Relaxed structures from a DFT study of WCl5 adsorbed on W(110)

They can include metastable forms and reference structures, such as a clean host or a free molecule. Learned potentials proposed many of the starting structures, and made any amorphous part.

A slab (Cl5W65), relaxed in rev-vdW-DF2 with the first 32 atoms held:
70
Lattice="10.9878 0 0 -3.6626 10.3594 0 0 0 25" pbc="T T F"
W 0 0 6
W 2.747 0 6
W 5.494 0 6
W 8.241 0 6
W -0.916 2.59 6
W 1.831 2.59 6
W 4.578 2.59 6
W 7.325 2.59 6
W -1.831 5.18 6
W 0.916 5.18 6
W 3.663 5.18 6
W 6.41 5.18 6
W -2.747 7.769 6
W 0 7.769 6
W 2.747 7.769 6
W 5.494 7.769 6
W 0.916 1.295 8.243
W 3.663 1.295 8.243
W 6.41 1.295 8.243
W 9.156 1.295 8.243
W 0 3.885 8.243
W 2.747 3.885 8.243
W 5.494 3.885 8.243
W 8.241 3.885 8.243
W -0.916 6.475 8.243
W 1.831 6.475 8.243
W 4.578 6.475 8.243
W 7.325 6.475 8.243
W -1.831 9.064 8.243
W 0.916 9.064 8.243
W 3.663 9.064 8.243
W 6.41 9.064 8.243
W 2.726 0.011 10.483
W 10.968 0.007 10.498
W 1.824 2.606 10.489
W 4.579 2.59 10.487
W 7.334 2.572 10.49
W 10.071 2.588 10.509
W -1.813 5.175 10.495
W 0.927 5.202 10.481
W 3.666 5.183 10.489
W 6.43 5.17 10.482
W -2.747 7.771 10.476
W -0.001 7.775 10.49
W 2.746 7.769 10.469
W 5.496 7.764 10.491
W 4.566 10.334 10.475
W 1.827 10.357 10.49
W 3.65 1.297 12.647
W 6.353 1.316 12.649
W 2.807 3.866 12.647
W 5.509 3.886 12.645
W 4.578 6.436 12.635
W 7.323 6.466 12.634
W -1.83 9.076 12.634
W 0.916 9.103 12.636
W 9.112 1.278 12.744
W 0.045 3.9 12.732
W 1.878 6.471 12.662
W -0.965 6.557 12.656
W 6.46 8.982 12.659
W 3.613 9.067 12.663
W 0.889 1.345 12.775
W 8.278 3.852 12.768
Cl 0.391 5.839 14.601
Cl 5.093 9.643 14.61
W 10.027 2.55 14.764
Cl 0.98 1.157 15.205
Cl 8.22 4.12 15.193
Cl 9.688 2.143 17.073

A slab (Cl5W65), relaxed in rev-vdW-DF2 with the first 32 atoms held:
70
Lattice="10.9878 0 0 -3.6626 10.3594 0 0 0 25" pbc="T T F"
W 0 0 6
W 2.747 0 6
W 5.494 0 6
W 8.241 0 6
W -0.916 2.59 6
W 1.831 2.59 6
W 4.578 2.59 6
W 7.325 2.59 6
W -1.831 5.18 6
W 0.916 5.18 6
W 3.663 5.18 6
W 6.41 5.18 6
W -2.747 7.769 6
W 0 7.769 6
W 2.747 7.769 6
W 5.494 7.769 6
W 0.916 1.295 8.243
W 3.663 1.295 8.243
W 6.41 1.295 8.243
W 9.156 1.295 8.243
W 0 3.885 8.243
W 2.747 3.885 8.243
W 5.494 3.885 8.243
W 8.241 3.885 8.243
W -0.916 6.475 8.243
W 1.831 6.475 8.243
W 4.578 6.475 8.243
W 7.325 6.475 8.243
W -1.831 9.064 8.243
W 0.916 9.064 8.243
W 3.663 9.064 8.243
W 6.41 9.064 8.243
W 2.74 0.002 10.493
W 8.221 0.011 10.508
W 10.967 0.015 10.495
W 1.826 2.592 10.489
W 4.59 2.576 10.498
W 7.321 2.591 10.491
W 10.057 2.605 10.495
W -1.822 5.193 10.472
W 0.929 5.177 10.479
W 3.682 5.17 10.484
W 6.427 5.169 10.493
W -0.019 7.761 10.48
W 2.749 7.766 10.491
W 5.496 7.769 10.484
W 8.23 7.784 10.482
W 1.815 10.331 10.472
W 3.597 1.323 12.645
W 0.041 3.902 12.639
W 2.751 3.886 12.645
W -0.892 6.507 12.602
W 1.849 6.454 12.635
W 4.579 6.466 12.637
W 7.325 6.537 12.631
W 6.404 9.08 12.649
W 0.895 1.304 12.652
W 6.364 1.292 12.749
W 8.278 3.94 12.707
W 3.719 8.995 12.653
W -1.829 9.097 12.656
W 0.873 9.068 12.66
W 9.124 1.346 12.786
W 5.533 3.862 12.78
Cl 2.366 9.765 14.546
W 7.159 2.568 14.898
Cl 8.574 4.499 15.12
Cl 5.299 4.143 15.208
Cl 9.144 1.199 15.255
Cl 6.353 1.633 16.868

A slab (Cl5W65), relaxed in rev-vdW-DF2 with the first 32 atoms held:
70
Lattice="10.9878 0 0 -3.6626 10.3594 0 0 0 25" pbc="T T F"
W 0 0 6
W 2.747 0 6
W 5.494 0 6
W 8.241 0 6
W -0.916 2.59 6
W 1.831 2.59 6
W 4.578 2.59 6
W 7.325 2.59 6
W -1.831 5.18 6
W 0.916 5.18 6
W 3.663 5.18 6
W 6.41 5.18 6
W -2.747 7.769 6
W 0 7.769 6
W 2.747 7.769 6
W 5.494 7.769 6
W 0.916 1.295 8.243
W 3.663 1.295 8.243
W 6.41 1.295 8.243
W 9.156 1.295 8.243
W 0 3.885 8.243
W 2.747 3.885 8.243
W 5.494 3.885 8.243
W 8.241 3.885 8.243
W -0.916 6.475 8.243
W 1.831 6.475 8.243
W 4.578 6.475 8.243
W 7.325 6.475 8.243
W -1.831 9.064 8.243
W 0.916 9.064 8.243
W 3.663 9.064 8.243
W 6.41 9.064 8.243
W 2.742 0.001 10.491
W 8.224 0.006 10.497
W 10.972 0.015 10.484
W 1.83 2.592 10.484
W 4.596 2.575 10.509
W 7.327 2.587 10.49
W 10.056 2.603 10.493
W -1.822 5.193 10.472
W 0.933 5.175 10.481
W 3.683 5.165 10.495
W 6.429 5.17 10.495
W -0.002 7.748 10.48
W 2.751 7.764 10.493
W 5.497 7.765 10.489
W 8.234 7.781 10.479
W 1.81 10.334 10.472
W 0.908 1.292 12.637
W 0.059 3.905 12.631
W 2.764 3.884 12.649
W -0.893 6.507 12.601
W 7.328 6.519 12.639
W 3.711 9.012 12.645
W -1.857 9.075 12.635
W 6.41 9.068 12.645
W 6.423 1.25 12.748
W 3.578 1.325 12.653
W 8.279 3.938 12.706
W 1.861 6.487 12.656
W 4.593 6.458 12.652
W 0.933 9.025 12.66
W 9.122 1.324 12.78
W 5.553 3.871 12.787
Cl 4.756 0.307 14.545
W 7.362 2.425 14.897
Cl 8.709 4.405 15.118
Cl 9.472 1.202 15.207
Cl 5.409 3.838 15.257
Cl 6.754 1.343 16.862

A slab (Cl5W65), relaxed in rev-vdW-DF2 with the first 32 atoms held:
70
Lattice="10.9878 0 0 -3.6626 10.3594 0 0 0 25" pbc="T T F"
W 0 0 6
W 2.747 0 6
W 5.494 0 6
W 8.241 0 6
W -0.916 2.59 6
W 1.831 2.59 6
W 4.578 2.59 6
W 7.325 2.59 6
W -1.831 5.18 6
W 0.916 5.18 6
W 3.663 5.18 6
W 6.41 5.18 6
W -2.747 7.769 6
W 0 7.769 6
W 2.747 7.769 6
W 5.494 7.769 6
W 0.916 1.295 8.243
W 3.663 1.295 8.243
W 6.41 1.295 8.243
W 9.156 1.295 8.243
W 0 3.885 8.243
W 2.747 3.885 8.243
W 5.494 3.885 8.243
W 8.241 3.885 8.243
W -0.916 6.475 8.243
W 1.831 6.475 8.243
W 4.578 6.475 8.243
W 7.325 6.475 8.243
W -1.831 9.064 8.243
W 0.916 9.064 8.243
W 3.663 9.064 8.243
W 6.41 9.064 8.243
W 2.741 0.011 10.479
W 1.816 2.604 10.484
W 4.574 2.59 10.491
W 7.304 2.565 10.472
W 10.056 2.596 10.497
W -1.829 5.177 10.49
W 0.899 5.192 10.493
W 3.661 5.182 10.484
W 6.427 5.165 10.509
W -2.728 7.76 10.496
W 0.009 7.783 10.472
W 2.764 7.764 10.482
W 5.515 7.754 10.494
W 1.83 10.338 10.48
W -3.659 10.355 10.489
W 4.582 10.353 10.493
W 9.206 1.242 12.644
W 0.917 1.297 12.645
W 3.638 1.305 12.635
W 2.739 3.882 12.637
W 1.89 6.494 12.631
W 4.595 6.474 12.649
W -1.828 9.108 12.639
W 0.938 9.098 12.602
W 6.428 1.256 12.66
W 8.254 3.84 12.747
W 5.409 3.915 12.652
W -0.877 6.527 12.707
W 6.425 9.047 12.652
W 3.693 9.077 12.657
W -0.034 3.913 12.778
W 7.385 6.46 12.788
Cl 6.588 2.898 14.544
W 9.194 5.007 14.898
Cl -0.436 6.977 15.121
Cl 0.31 3.772 15.205
Cl 7.246 6.426 15.259
Cl 8.582 3.932 16.867

A slab (Cl5W65), relaxed in rev-vdW-DF2 with the first 32 atoms held:
70
Lattice="10.9878 0 0 -3.6626 10.3594 0 0 0 25" pbc="T T F"
W 0 0 6
W 2.747 0 6
W 5.494 0 6
W 8.241 0 6
W -0.916 2.59 6
W 1.831 2.59 6
W 4.578 2.59 6
W 7.325 2.59 6
W -1.831 5.18 6
W 0.916 5.18 6
W 3.663 5.18 6
W 6.41 5.18 6
W -2.747 7.769 6
W 0 7.769 6
W 2.747 7.769 6
W 5.494 7.769 6
W 0.916 1.295 8.243
W 3.663 1.295 8.243
W 6.41 1.295 8.243
W 9.156 1.295 8.243
W 0 3.885 8.243
W 2.747 3.885 8.243
W 5.494 3.885 8.243
W 8.241 3.885 8.243
W -0.916 6.475 8.243
W 1.831 6.475 8.243
W 4.578 6.475 8.243
W 7.325 6.475 8.243
W -1.831 9.064 8.243
W 0.916 9.064 8.243
W 3.663 9.064 8.243
W 6.41 9.064 8.243
W 2.733 0.007 10.504
W 5.484 0.003 10.49
W 1.819 2.587 10.495
W 4.58 2.585 10.489
W 7.32 2.592 10.483
W 10.067 2.572 10.47
W -1.833 5.185 10.489
W 0.928 5.182 10.495
W 3.668 5.197 10.47
W 6.414 5.177 10.483
W -2.736 7.766 10.49
W 0.014 7.763 10.504
W 2.743 7.773 10.486
W 5.498 7.775 10.491
W -3.659 10.356 10.486
W 4.574 10.354 10.491
W 9.136 1.278 12.624
W -0.034 3.86 12.642
W 2.78 3.91 12.642
W 4.599 6.492 12.624
W 3.66 9.072 12.645
W 6.413 9.057 12.646
W 3.723 1.277 12.684
W 6.436 1.289 12.657
W 5.544 3.894 12.663
W 8.19 3.875 12.663
W -0.976 6.493 12.684
W 7.298 6.481 12.657
W -1.839 9.059 12.652
W 0.924 9.069 12.652
W 0.9 1.293 12.777
W 1.847 6.477 12.778
Cl 3.744 2.97 14.791
W 1.374 3.883 14.839
Cl -0.997 4.798 14.79
Cl 0.755 1.52 15.197
Cl 1.992 6.247 15.197
Cl 1.371 3.884 17.237

A slab (Cl5W65), relaxed in rev-vdW-DF2 with the first 32 atoms held:
70
Lattice="10.9878 0 0 -3.6626 10.3594 0 0 0 25" pbc="T T F"
W 0 0 6
W 2.747 0 6
W 5.494 0 6
W 8.241 0 6
W -0.916 2.59 6
W 1.831 2.59 6
W 4.578 2.59 6
W 7.325 2.59 6
W -1.831 5.18 6
W 0.916 5.18 6
W 3.663 5.18 6
W 6.41 5.18 6
W -2.747 7.769 6
W 0 7.769 6
W 2.747 7.769 6
W 5.494 7.769 6
W 0.916 1.295 8.243
W 3.663 1.295 8.243
W 6.41 1.295 8.243
W 9.156 1.295 8.243
W 0 3.885 8.243
W 2.747 3.885 8.243
W 5.494 3.885 8.243
W 8.241 3.885 8.243
W -0.916 6.475 8.243
W 1.831 6.475 8.243
W 4.578 6.475 8.243
W 7.325 6.475 8.243
W -1.831 9.064 8.243
W 0.916 9.064 8.243
W 3.663 9.064 8.243
W 6.41 9.064 8.243
W 2.733 0.009 10.481
W 10.979 0.006 10.479
W -0.915 2.611 10.486
W 1.826 2.6 10.502
W 4.595 2.58 10.497
W 7.319 2.594 10.468
W -1.813 5.202 10.467
W 0.931 5.177 10.494
W 3.686 5.163 10.505
W 6.425 5.167 10.497
W -0.003 7.772 10.5
W 2.754 7.756 10.494
W 5.483 7.771 10.502
W 8.228 7.779 10.48
W 1.816 10.334 10.467
W 4.558 10.352 10.486
W 0.917 1.294 12.649
W 3.62 1.285 12.639
W -0.914 6.511 12.616
W 7.32 6.518 12.639
W 0.882 9.051 12.616
W 6.411 9.063 12.649
W 6.377 1.258 12.676
W 9.153 1.298 12.663
W 0.028 3.885 12.701
W 2.756 3.882 12.657
W 8.265 3.928 12.677
W 1.849 6.463 12.657
W 4.584 6.467 12.657
W 3.672 9.038 12.701
W -1.857 9.083 12.656
W 5.556 3.841 12.825
W 7.579 2.408 14.814
Cl 6.487 0.077 14.898
Cl 9.409 4.214 14.902
Cl 9.565 1.006 15.064
Cl 5.591 3.815 15.261
Cl 7.618 2.374 17.2
